Relaxed surfaces of TeSrBa3Zr4O11 (P4/nmm)

Miller indices refer to the conventional cell with roughly a = 5.9 Å, c = 18.6 Å. A slab's termination, or an adsorbate's site, needn't be the most stable one. Unless it was free, the lattice is the bulk crystal's, which may come from another functional.

A (001) slab (6 Ba, 22 O, 2 Sr, 2 Te and 8 Zr atoms), relaxed in r2SCAN with the first 20 atoms held:
40
Lattice="5.9514 0 0 0 5.9514 0 0 0 32.7053" pbc="T T F"
O 0.054 0.054 12.318
O 2.922 0.054 12.318
Zr 4.464 1.488 12.3
O 0.054 2.922 12.318
O 2.922 2.922 12.318
Zr 1.488 4.464 12.3
O 4.464 1.488 14.345
O 1.488 4.464 14.345
Ba 4.464 4.464 14.28
Ba 1.488 1.488 14.366
Zr 4.464 1.488 16.458
O 2.977 2.977 16.457
O 5.95 2.977 16.457
Zr 1.488 4.464 16.458
O 2.977 5.95 16.457
O 5.95 5.95 16.457
Ba 4.464 4.464 18.542
Ba 1.488 1.488 18.563
O 4.464 1.488 18.553
O 1.488 4.464 18.553
Sr 4.464 4.464 8.356
Te 4.464 1.488 9.201
Te 1.488 4.464 9.201
Sr 1.488 1.488 10.535
O 0.001 0.001 20.641
O 2.975 0.001 20.641
Zr 4.464 1.488 20.633
O 0.001 2.975 20.641
O 2.975 2.975 20.641
Zr 1.488 4.464 20.633
Ba 1.488 1.488 22.85
O 4.464 1.488 22.762
O 1.488 4.464 22.762
Ba 4.464 4.464 22.848
Zr 4.464 1.488 24.74
Zr 1.488 4.464 24.74
O 0 0 24.771
O 2.976 0 24.771
O 0 2.976 24.771
O 2.976 2.976 24.771

A (001) slab (6 Ba, 22 O, 2 Sr, 2 Te and 8 Zr atoms), relaxed in r2SCAN:
40
Lattice="5.9514 0 0 0 5.9514 0 0 0 34.475" pbc="T T F"
Te 1.488 4.464 7.934
Sr 1.488 1.488 9.157
Zr 1.488 4.464 10.801
O 0.042 0.082 10.95
O 2.934 0.082 10.95
O 0.042 2.894 10.95
O 2.934 2.894 10.95
Zr 4.464 1.488 11.111
Ba 1.488 1.488 13.03
O 1.488 4.464 12.997
Ba 4.464 4.464 12.953
O 4.464 1.488 13.06
O 2.98 0.001 15.135
O 5.947 0.001 15.135
O 2.98 2.975 15.135
O 5.947 2.975 15.135
Zr 1.488 4.464 15.07
Zr 4.464 1.488 15.21
Ba 1.488 1.488 17.247
O 1.488 4.464 17.217
Ba 4.464 4.464 17.228
O 4.464 1.488 17.258
O 0.004 -0.001 19.339
O 2.971 -0.001 19.339
O 0.004 2.976 19.339
O 2.971 2.976 19.339
Zr 1.488 4.464 19.265
Zr 4.464 1.488 19.405
O 1.488 4.464 21.415
Ba 4.464 4.464 21.445
Ba 1.488 1.488 21.522
O 4.464 1.488 21.478
Zr 1.488 4.464 23.363
O 3.018 3.058 23.525
O 5.909 3.058 23.525
O 3.018 5.869 23.525
O 5.909 5.869 23.525
Zr 4.464 1.488 23.674
Sr 4.464 4.464 25.318
Te 4.464 1.488 26.541

A (111) slab (18 Ba, 66 O, 6 Sr, 6 Te and 24 Zr atoms), relaxed in r2SCAN:
120
Lattice="8.4165 0 0 4.2083 19.1433 0 0 0 28.1159" pbc="T T F"
Te 6.185 18.533 7.48
Ba 8.429 9.001 8.14
O 4.277 1.949 8.489
O 8.333 2.234 8.461
O 10.2 10.94 8.524
O 6.672 10.983 8.547
Zr 1.936 2.108 8.61
Zr 6.276 2.317 8.704
Ba 4.245 12.605 8.849
O 2.134 4.133 8.973
Ba 8.445 12.971 8.958
O 6.237 4.194 9.149
O 8.395 6.361 9.127
O 10.95 14.55 9.344
Sr 4.438 16.377 9.311
O 6.044 14.495 9.385
Zr 2.074 6.115 9.566
O 4.196 6.216 9.64
Zr 6.306 6.222 9.626
O 6.396 8.253 9.841
O 2.022 8.206 9.875
Sr 8.28 19.058 10.044
Zr 6.323 10.299 10.377
Zr 10.557 10.273 10.353
O 4.23 10.415 10.434
O 6.212 1.649 10.513
O 2.131 1.673 10.502
O 8.439 10.149 10.671
Ba 8.398 3.576 11.131
Ba 4.121 3.654 11.051
O 6.403 12.254 11.143
O 10.505 12.278 11.068
Zr 6.316 14.279 11.35
Zr 10.635 14.302 11.283
O 8.468 14.302 11.377
O 1.893 5.684 11.458
O 6.5 5.822 11.517
O 4.257 14.155 11.565
Te 10.594 17.361 11.68
Te 6.256 17.302 11.913
Ba 4.187 7.8 11.955
Ba 8.441 7.814 12.037
O 4.161 1.169 12.457
O 2.267 9.745 12.531
O 6.181 9.679 12.523
O 8.376 1.252 12.583
Zr 2.05 1.134 12.681
Zr 6.266 1.137 12.67
Ba 4.229 11.872 12.941
Ba 8.475 11.853 12.92
O 6.24 3.175 13.024
O 2.12 3.165 13.062
O 4.192 5.304 13.344
O 6.538 13.887 13.518
O 10.417 13.899 13.523
Zr 2.096 5.215 13.629
Zr 6.282 5.214 13.626
O 8.4 5.156 13.637
Sr 8.493 15.645 13.736
O 2.078 7.269 13.994
O 6.338 7.249 14.122
Sr 4.131 18.016 14.38
Zr 2.135 9.303 14.49
Zr 6.32 9.302 14.487
O 8.433 9.362 14.479
O 1.879 0.631 14.598
O 6.416 0.619 14.593
O 4.224 9.214 14.772
O 10.593 11.343 15.092
O 6.296 11.353 15.054
Ba 4.187 2.646 15.175
Ba 8.358 2.665 15.195
Zr 6.366 13.384 15.435
Zr 10.567 13.381 15.446
O 8.457 13.266 15.533
O 2.236 4.839 15.593
O 6.149 4.772 15.585
O 4.255 13.349 15.659
Ba 8.392 6.704 16.079
Ba 4.23 6.718 16.161
Te 6.369 16.359 16.203
Te 10.447 16.3 16.435
O 4.16 0.362 16.551
O 1.917 8.696 16.598
O 8.365 0.215 16.739
O 6.524 8.834 16.657
Zr 2.101 0.239 16.766
Zr 6.198 0.215 16.833
O 6.328 2.24 17.048
O 2.014 2.264 16.973
Ba 8.435 10.941 16.985
Ba 4.295 10.864 17.064
O 8.394 4.369 17.445
O 6.285 12.845 17.614
O 10.621 12.869 17.603
O 4.186 4.102 17.682
Zr 2.093 4.219 17.738
Zr 6.276 4.245 17.763
Sr 4.345 14.603 18.072
O 6.395 6.312 18.241
O 2.02 6.265 18.275
Zr 2.11 8.296 18.49
O 4.22 8.302 18.476
Zr 6.343 8.403 18.55
O 2.372 0.023 18.73
Sr 8.186 17.284 18.805
O 10.091 19.111 18.772
O 8.438 8.157 18.989
O 10.596 10.324 18.967
O 6.282 10.385 19.143
Ba 8.388 1.547 19.158
Ba 4.172 1.913 19.267
Zr 10.557 12.201 19.412
Zr 6.48 12.41 19.506
O 1.745 3.534 19.569
O 6.633 3.578 19.592
O 4.14 12.569 19.627
O 8.5 12.284 19.655
Ba 8.404 5.517 19.976
Te 6.44 15.128 20.636

A (110) slab (18 Ba, 66 O, 6 Sr, 6 Te and 24 Zr atoms), relaxed in r2SCAN with the first 40 atoms held:
120
Lattice="8.4165 0 0 0 18.675 0 0 0 26.3965" pbc="T T F"
O 4.208 3.103 12.108
O 0 15.572 12.108
Te 2.104 0 12.184
Te 6.312 0 12.184
Zr 2.104 3.085 12.184
Zr 6.312 3.085 12.184
O 2.104 5.13 12.184
O 6.312 5.13 12.184
O 0 7.242 12.182
Zr 2.104 7.243 12.184
O 4.208 7.242 12.186
Zr 6.312 7.243 12.184
O 2.104 9.337 12.184
O 6.312 9.337 12.184
O 0 11.433 12.186
Zr 2.104 11.432 12.184
O 4.208 11.433 12.182
Zr 6.312 11.432 12.184
O 2.104 13.545 12.184
O 6.312 13.545 12.184
Zr 2.104 15.59 12.184
Zr 6.312 15.59 12.184
O 0 3.103 12.26
O 4.208 15.572 12.26
Sr 0 1.315 14.288
O 2.028 3.103 14.288
O 6.388 3.103 14.288
Ba 4.208 5.065 14.288
Ba 0 5.151 14.288
O 2.106 7.242 14.288
O 6.311 7.242 14.288
Ba 0 9.348 14.288
Ba 4.208 9.327 14.288
O 2.102 11.433 14.288
O 6.314 11.433 14.288
Ba 4.208 13.524 14.288
Ba 0 13.61 14.288
O 2.18 15.572 14.288
O 6.236 15.572 14.288
Sr 4.208 17.36 14.288
Te 2.104 0 7.581
Te 6.312 0 7.581
O 0 3.158 7.99
O 0 7.219 8.046
O 4.208 7.246 8.046
O 0 11.429 8.046
O 4.208 11.456 8.046
O 4.208 15.517 7.99
O 4.208 2.978 8.133
Zr 2.055 3.075 8.106
Zr 6.361 3.075 8.106
O 2.134 5.117 8.057
O 6.283 5.117 8.057
Zr 2.106 7.239 8.083
Zr 6.311 7.239 8.083
O 2.104 9.337 8.06
O 6.312 9.337 8.06
Zr 2.102 11.436 8.083
Zr 6.314 11.436 8.083
O 2.075 13.558 8.057
O 6.342 13.558 8.057
Zr 2.153 15.6 8.106
Zr 6.263 15.6 8.106
O 0 15.697 8.133
Sr 4.208 1.057 9.864
Sr 0 17.618 9.864
Ba 0 5.105 10.001
Ba 4.208 5.101 9.977
Ba 0 9.337 9.979
Ba 4.208 9.338 9.979
Ba 0 13.574 9.977
Ba 4.208 13.57 10.001
O 2.129 3.042 10.068
O 6.287 3.042 10.068
O 2.098 7.234 10.058
O 6.319 7.234 10.058
O 2.11 11.441 10.058
O 6.306 11.441 10.058
O 2.079 15.633 10.068
O 6.337 15.633 10.068
O 2.115 5.157 16.344
O 6.301 5.157 16.344
O 2.093 13.518 16.344
O 6.323 13.518 16.344
Zr 2.115 3.122 16.431
O 4.208 3.073 16.379
Zr 6.302 3.122 16.431
O 0 3.16 16.4
O 0 7.263 16.378
Zr 2.099 7.252 16.427
Zr 6.317 7.252 16.427
O 2.104 9.337 16.399
O 6.312 9.337 16.399
Zr 2.109 11.423 16.427
O 4.208 11.412 16.378
Zr 6.307 11.423 16.427
O 4.208 15.515 16.4
O 0 15.602 16.379
Zr 2.093 15.553 16.431
Zr 6.323 15.553 16.431
O 4.208 7.277 16.453
O 0 11.398 16.453
Te 2.104 0 16.703
Te 6.312 0 16.703
Ba 0 9.242 18.342
Ba 4.208 9.433 18.342
O 2.37 3.312 18.45
O 6.046 3.312 18.45
Ba 0 5.09 18.37
Ba 4.208 5.308 18.372
Ba 0 13.367 18.372
Ba 4.208 13.585 18.37
O 1.838 15.363 18.45
O 6.578 15.363 18.45
Sr 4.208 1.704 18.546
O 2.017 7.244 18.47
O 6.4 7.244 18.47
O 2.191 11.431 18.47
O 6.225 11.431 18.47
Sr 0 16.971 18.546
